Relaxed structures from a DFT study of these cases:
- the C-N pair (interstitial C and interstitial N) in CuAl2 (I4/mcm); θ phase structure, 96-site supercell
- interstitial C in CuAl2 (I4/mcm); θ phase structure, 96-site supercell
- interstitial N in CuAl2 (I4/mcm); θ phase structure, 96-site supercell

They can include metastable forms, forms that only their symmetry keeps from distorting, and reference structures, such as a clean host or a free molecule. Many lattices were held, and may come from another functional. Learned potentials proposed many of the starting structures, and made any amorphous part.

A supercell with interstitial C and interstitial N (64 Al, 1 C, 32 Cu and 1 N atoms), relaxed in r2SCAN:
98
Lattice="0 -11.9845 0 11.9845 0 0 -5.9923 -5.9923 9.5887" pbc="T T T"
Al 9.948 -11.014 0.022
Al 0.955 -9.944 -0.001
Al 5.041 -8.041 0.005
Al 2.026 -6.952 0.022
Al 11.037 -2.045 0.005
Cu 0.016 -11.969 1.201
Cu 5.999 -12.008 1.177
Cu 2.98 -9.005 1.201
Cu 8.988 -8.932 1.194
Cu -0.056 -5.991 1.194
Cu 6.001 -6.016 1.202
Cu 3.02 -3.003 1.177
Cu 9.012 -3.005 1.202
Al 6.856 -8.124 2.335
Al -0.864 -3.86 2.335
Al 3.909 -12.898 2.363
Al 9.961 -12.856 2.362
Al 2.026 -11.014 2.401
Al 8.02 -11.004 2.373
Al 4.981 -9.986 2.39
Al -0.956 -9.934 2.391
Al 0.946 -8.033 2.391
Al 3.868 -6.965 2.362
Al 2.016 -5.024 2.373
Al 4.891 -4.092 2.356
Al 0.998 -1.985 2.39
Al 7.088 -1.895 2.356
Al 9.898 -6.902 2.456
Al 7.709 -4.713 2.529
C 6.359 -3.363 3.507
Cu 0.008 -11.969 3.596
Cu 5.985 -11.964 3.58
Cu 2.98 -8.997 3.596
Cu 8.982 -9.016 3.579
Cu 5.79 -6.129 3.62
Cu 0.028 -5.986 3.579
N 8.808 -5.812 3.61
Cu 2.976 -2.989 3.58
Cu 9.125 -2.794 3.62
Al 5.091 -14.079 4.642
Al 7.893 -7.032 4.743
Al -1.957 -4.897 4.743
Al -0.874 -13.998 4.83
Al 2.048 -12.935 4.789
Al -1.985 -10.979 4.8
Al 3.947 -11.037 4.789
Al 0.973 -9.961 4.798
Al 6.954 -9.96 4.786
Al -0.903 -8.085 4.774
Al 5.009 -8.114 4.83
Al 1.991 -7.003 4.8
Al 0.972 -3.958 4.786
Al 8.111 -12.836 4.865
Al 3.848 -5.115 4.865
Al 6.97 -3.974 5.235
Cu -2.945 -14.98 6.024
Cu 3.056 -14.979 5.965
Cu 0.019 -11.971 5.997
Cu 5.99 -12.045 5.965
Cu 2.983 -9.008 5.997
Cu -3.002 -8.948 5.972
Cu -0.04 -5.987 5.972
Cu 5.991 -6.043 6.024
Al 5.034 -15.96 7.236
Al -0.911 -15.912 7.231
Al 0.992 -14.02 7.167
Al 6.972 -14.022 7.236
Al -2.03 -12.936 7.204
Al 3.955 -12.944 7.169
Al -3.951 -11.029 7.173
Al 2.047 -11.036 7.198
Al 5.031 -9.98 7.167
Al -0.957 -9.944 7.188
Al 6.924 -8.078 7.231
Al 0.956 -8.031 7.188
Al -1.997 -6.992 7.198
Al 3.948 -6.958 7.204
Al 2.041 -5.038 7.173
Al -3.855 -5.133 7.325
Cu -2.98 -14.987 8.414
Cu 3.007 -14.982 8.374
Cu 0.004 -11.998 8.38
Cu 5.993 -11.995 8.374
Cu -2.991 -9.008 8.373
Cu 3.01 -8.992 8.38
Cu 0.02 -5.997 8.373
Cu 5.999 -6.008 8.414
Al -2.055 -11.073 9.531
Al 2.085 -6.933 9.531
Al -2.016 -17.03 9.587
Al 0.963 -15.938 9.563
Al 5.035 -14.024 9.573
Al 2.041 -12.929 9.554
Al 3.941 -11.03 9.554
Al -5.035 -9.951 9.563
Al 0.975 -9.963 9.551
Al -0.93 -8.059 9.556
Al -3.943 -6.972 9.587
